Relaxed point defects in GaHf3N2 (P63/mmc)

Each is one defect in a periodic cell, named by the atoms that it adds and removes. Nearby atoms may have rearranged, and its site needn't be the most stable one. Unless it was free, the lattice is the bulk crystal's, which may come from another functional.

One interstitial He atom (Ga14HeHf42N28), relaxed in r2SCAN with the lattice free:
85
Lattice="-6.3614 -5.509 0 -7.9517 2.7545 0 0 0 -19.3862" pbc="T T T"
Hf -11.131 -2.76 -19.366
Hf -7.948 -2.759 -19.372
Hf -4.769 -2.757 -19.366
Hf -9.543 -0.006 -19.372
Hf -6.361 -0.001 -19.372
Hf -3.18 -0.004 -19.358
Hf -7.952 2.751 -19.366
N -7.95 -4.593 -18.088
N -12.722 -1.84 -18.083
N -9.539 -1.842 -18.088
N -6.36 -1.837 -18.088
N -3.179 -1.842 -18.088
N -7.953 0.913 -18.088
N -4.772 0.914 -18.088
Hf -9.541 -3.678 -16.745
Hf -6.364 -3.676 -16.747
Hf -11.129 -0.919 -16.747
Hf -7.951 -0.922 -16.745
Hf -4.769 -0.921 -16.745
Hf -1.591 -0.922 -16.745
Hf -6.359 1.829 -16.747
Ga -11.129 -2.759 -14.55
Ga -7.959 -2.759 -14.55
Ga -4.77 -2.756 -14.55
Ga -9.538 0.004 -14.55
Ga -6.356 -0.01 -14.55
Ga -3.18 -0.004 -14.55
Ga -7.953 2.749 -14.55
Hf -9.541 -3.678 -12.355
Hf -6.364 -3.676 -12.354
Hf -11.129 -0.919 -12.354
Hf -7.951 -0.922 -12.355
Hf -4.769 -0.921 -12.355
Hf -1.591 -0.922 -12.355
Hf -6.359 1.829 -12.353
N -7.95 -4.593 -11.012
N -12.722 -1.84 -11.018
N -9.539 -1.842 -11.012
N -6.36 -1.837 -11.012
N -3.179 -1.842 -11.013
N -7.953 0.913 -11.012
N -4.772 0.914 -11.012
Hf -11.131 -2.76 -9.734
Hf -7.948 -2.759 -9.728
Hf -4.769 -2.757 -9.734
Hf -9.543 -0.006 -9.728
Hf -6.361 -0.001 -9.728
Hf -3.18 -0.004 -9.742
Hf -7.952 2.751 -9.734
N -9.548 -3.68 -8.451
N -7.951 -0.922 -8.457
N -4.764 -0.926 -8.451
N -1.589 -0.914 -8.451
N -6.346 -3.684 -8.444
N -11.145 -0.93 -8.444
N -6.36 1.849 -8.444
Hf -7.959 -4.589 -7.087
Hf -12.722 -1.84 -7.098
Hf -9.537 -1.839 -7.1
Hf -6.363 -1.837 -7.1
Hf -3.17 -1.836 -7.087
Hf -7.952 0.91 -7.1
Hf -4.771 0.904 -7.086
Ga -10.625 -3.04 -4.857
Ga -7.812 -2.74 -4.857
Ga -4.78 -2.176 -4.857
He -12.722 -1.84 -4.857
Ga -0.495 -0.301 -4.857
Ga -9.594 -0.133 -4.857
Ga -3.178 -0.003 -4.857
Ga -6.446 0.107 -4.857
Hf -7.959 -4.589 -2.627
Hf -12.722 -1.84 -2.616
Hf -9.537 -1.839 -2.614
Hf -6.363 -1.837 -2.614
Hf -3.17 -1.836 -2.627
Hf -7.952 0.91 -2.614
Hf -4.771 0.904 -2.628
N -9.548 -3.68 -1.263
N -6.346 -3.684 -1.27
N -11.145 -0.93 -1.27
N -7.951 -0.922 -1.257
N -4.764 -0.926 -1.263
N -1.589 -0.914 -1.263
N -6.36 1.849 -1.27
